Relaxed crystal structures

WTc2Si (Fm-3m), relaxed in r2SCAN+rVV10:
{"group": "Fm-3m", "cell": {"a": 6.058}, "sites": [["W", "4a", 0, 0, 0], ["Tc", "8c", 0.25, 0.25, 0.25], ["Si", "4b", 0.5, 0.5, 0.5]]}

ZrWTc2 (Fm-3m), relaxed in r2SCAN+rVV10:
{"group": "Fm-3m", "cell": {"a": 6.353}, "sites": [["W", "4a", 0, 0, 0], ["Tc", "8c", 0.25, 0.25, 0.25], ["Zr", "4b", 0.5, 0.5, 0.5]]}

Zr2WTc (Fm-3m), relaxed in r2SCAN+rVV10:
{"group": "Fm-3m", "cell": {"a": 6.6}, "sites": [["W", "4a", 0, 0, 0], ["Zr", "8c", 0.25, 0.25, 0.25], ["Tc", "4b", 0.5, 0.5, 0.5]]}

ZrW (Pm-3m), relaxed in r2SCAN+rVV10:
{"group": "Pm-3m", "cell": {"a": 3.336}, "sites": [["Zr", "1a", 0, 0, 0], ["W", "1b", 0.5, 0.5, 0.5]]}

WTc2Ge (Fm-3m), relaxed in r2SCAN+rVV10:
{"group": "Fm-3m", "cell": {"a": 6.125}, "sites": [["W", "4a", 0, 0, 0], ["Tc", "8c", 0.25, 0.25, 0.25], ["Ge", "4b", 0.5, 0.5, 0.5]]}

WTc6Pt (Fm-3m), relaxed in r2SCAN+rVV10:
{"group": "Fm-3m", "cell": {"a": 7.727}, "sites": [["W", "4a", 0, 0, 0], ["Pt", "4b", 0.5, 0.5, 0.5], ["Tc", "24d", 0, 0.25, 0.25]]}

Tc3Pt (Pm-3m), relaxed in r2SCAN+rVV10:
{"group": "Pm-3m", "cell": {"a": 3.848}, "sites": [["Tc", "3c", 0, 0.5, 0.5], ["Pt", "1a", 0, 0, 0]]}

YWTc2 (Fm-3m), relaxed in r2SCAN+rVV10:
{"group": "Fm-3m", "cell": {"a": 6.44}, "sites": [["W", "4a", 0, 0, 0], ["Tc", "8c", 0.25, 0.25, 0.25], ["Y", "4b", 0.5, 0.5, 0.5]]}

W7Tc8 (Fm-3m), relaxed in r2SCAN+rVV10:
{"group": "Fm-3m", "cell": {"a": 9.878}, "sites": [["W", "4a", 0, 0, 0], ["Tc", "32f", 0.1528, 0.1528, 0.1528], ["W", "24e", 0.3017, 0, 0]]}

W2TcSn (Fm-3m), relaxed in r2SCAN+rVV10:
{"group": "Fm-3m", "cell": {"a": 6.406}, "sites": [["Tc", "4a", 0, 0, 0], ["W", "8c", 0.25, 0.25, 0.25], ["Sn", "4b", 0.5, 0.5, 0.5]]}

Nb2WTc (Fm-3m), relaxed in r2SCAN+rVV10:
{"group": "Fm-3m", "cell": {"a": 6.389}, "sites": [["W", "4a", 0, 0, 0], ["Nb", "8c", 0.25, 0.25, 0.25], ["Tc", "4b", 0.5, 0.5, 0.5]]}

WTc2Ga (Fm-3m), relaxed in r2SCAN+rVV10:
{"group": "Fm-3m", "cell": {"a": 6.14}, "sites": [["W", "4a", 0, 0, 0], ["Tc", "8c", 0.25, 0.25, 0.25], ["Ga", "4b", 0.5, 0.5, 0.5]]}

WTc2As (Fm-3m), relaxed in r2SCAN+rVV10:
{"group": "Fm-3m", "cell": {"a": 6.152}, "sites": [["W", "4a", 0, 0, 0], ["Tc", "8c", 0.25, 0.25, 0.25], ["As", "4b", 0.5, 0.5, 0.5]]}
